Relaxed structures: Ca2CdBi2

Films of Ca2CdBi2 with (100) faces were cut to different thicknesses. Each has the bulk's composition, and bare surfaces. Indices refer to the conventional cell of the ordered crystal (Cmc21). The in-plane lattice was held at the bulk's, and all atoms relaxed.

Ca2CdBi2 (Cmc21), relaxed in PBEsol:
{"group": "Cmc2_1", "cell": {"a": 4.732, "b": 17.534, "c": 7.236}, "sites": [["Bi", "4a", 0, 0.1792, 0.3003], ["Bi", "4a", 0, 0.4286, 0.2713], ["Ca", "4a", 0, 0.0174, 0.5011], ["Ca", "4a", 0, 0.1983, 0.8171], ["Cd", "4a", 0, 0.4022, 0.6775]]}

The (100) surface of Ca2CdBi2 (Cmc21), 4.7 Å film, relaxed in PBEsol:
20
Lattice="17.5337 0 0 0 7.2357 0 0 0 15.3662" pbc="T T F"
Bi 16.294 1.601 5.653
Bi 1.24 5.219 5.653
Cd 1.574 2.303 6.079
Cd 15.96 5.921 6.079
Bi 11.338 1.861 6.521
Bi 6.196 5.479 6.521
Ca 8.455 3.515 7.291
Ca 9.079 7.132 7.291
Ca 5.302 1.088 7.588
Ca 12.232 4.705 7.588
Ca 14.069 1.088 7.778
Ca 3.465 4.705 7.778
Ca 17.222 3.515 8.075
Ca 0.312 7.132 8.075
Bi 2.571 1.861 8.845
Bi 14.963 5.479 8.845
Cd 10.341 2.303 9.287
Cd 7.193 5.921 9.287
Bi 7.527 1.601 9.713
Bi 10.007 5.219 9.713

The (100) surface of Ca2CdBi2 (Cmc21), 7.1 Å film, relaxed in PBEsol:
30
Lattice="17.5337 0 0 0 7.2357 0 0 0 17.7325" pbc="T T F"
Bi 11.416 1.674 6.109
Bi 6.118 5.292 6.109
Bi 16.065 1.779 6.316
Bi 1.468 5.397 6.316
Cd 1.288 2.529 6.439
Cd 16.245 6.147 6.439
Ca 8.615 3.432 6.662
Ca 8.919 7.05 6.662
Ca 5.067 0.978 6.768
Ca 12.467 4.595 6.768
Ca 0.299 0.101 8.866
Ca 14.033 1.343 8.866
Bi 7.398 1.54 8.866
Bi 2.951 1.73 8.866
Cd 10.612 1.986 8.866
Ca 17.235 3.719 8.866
Ca 3.5 4.961 8.866
Bi 10.136 5.158 8.866
Bi 14.583 5.348 8.866
Cd 6.921 5.604 8.866
Ca 5.067 0.978 10.964
Ca 12.467 4.595 10.964
Ca 8.615 3.432 11.07
Ca 8.919 7.05 11.07
Cd 1.288 2.529 11.294
Cd 16.245 6.147 11.294
Bi 16.065 1.779 11.417
Bi 1.468 5.397 11.417
Bi 11.416 1.674 11.624
Bi 6.118 5.292 11.624

The (100) surface of Ca2CdBi2 (Cmc21), 7.1 Å film, relaxed in r2SCAN:
30
Lattice="17.7764 0 0 0 7.491 0 0 0 17.7325" pbc="T T F"
Bi 11.472 1.748 6.057
Bi 6.305 5.494 6.057
Bi 16.298 1.888 6.322
Bi 1.479 5.633 6.322
Cd 1.247 2.787 6.515
Cd 16.529 6.532 6.515
Ca 8.697 3.521 6.72
Ca 9.079 7.267 6.72
Ca 5.111 0.812 6.811
Ca 12.666 4.557 6.811
Ca 0.484 0.178 8.866
Ca 14.296 1.3 8.866
Bi 7.476 1.533 8.866
Bi 3.062 1.89 8.866
Cd 10.835 2.042 8.866
Ca 17.293 3.924 8.866
Ca 3.481 5.045 8.866
Bi 10.301 5.279 8.866
Bi 14.715 5.635 8.866
Cd 6.941 5.788 8.866
Ca 5.111 0.812 10.922
Ca 12.666 4.557 10.922
Ca 8.697 3.521 11.012
Ca 9.079 7.267 11.012
Cd 1.247 2.787 11.218
Cd 16.529 6.532 11.218
Bi 16.298 1.888 11.41
Bi 1.479 5.633 11.41
Bi 11.472 1.748 11.676
Bi 6.305 5.494 11.676

The (100) surface of Ca2CdBi2 (Cmc21), 9.5 Å film, relaxed in PBEsol:
40
Lattice="17.5337 0 0 0 7.2357 0 0 0 20.0987" pbc="T T F"
Bi 11.422 1.747 6.181
Bi 6.112 5.365 6.181
Bi 16.228 1.669 6.306
Bi 1.306 5.287 6.306
Cd 1.47 2.432 6.619
Cd 16.064 6.05 6.619
Ca 5.32 1.151 6.772
Ca 8.581 3.517 6.78
Ca 12.214 4.769 6.772
Ca 8.953 7.135 6.78
Ca 13.944 1.278 8.586
Ca 3.59 4.896 8.586
Ca 0.41 0.016 8.765
Bi 3.208 1.46 8.849
Ca 17.124 3.634 8.765
Bi 14.326 5.078 8.849
Cd 10.504 2.233 8.911
Cd 7.03 5.851 8.911
Bi 7.47 1.614 9.025
Bi 10.064 5.232 9.025
Bi 16.237 1.614 11.073
Bi 1.297 5.232 11.073
Bi 11.975 1.46 11.25
Cd 1.737 2.233 11.187
Bi 5.559 5.078 11.25
Cd 15.796 5.851 11.187
Ca 9.177 0.016 11.334
Ca 8.357 3.634 11.334
Ca 5.177 1.278 11.513
Ca 12.357 4.896 11.513
Ca 14.087 1.151 13.326
Ca 17.348 3.517 13.319
Ca 3.447 4.769 13.326
Ca 0.186 7.135 13.319
Cd 10.237 2.432 13.48
Cd 7.297 6.05 13.48
Bi 7.461 1.669 13.793
Bi 10.072 5.287 13.793
Bi 2.655 1.747 13.918
Bi 14.879 5.365 13.918
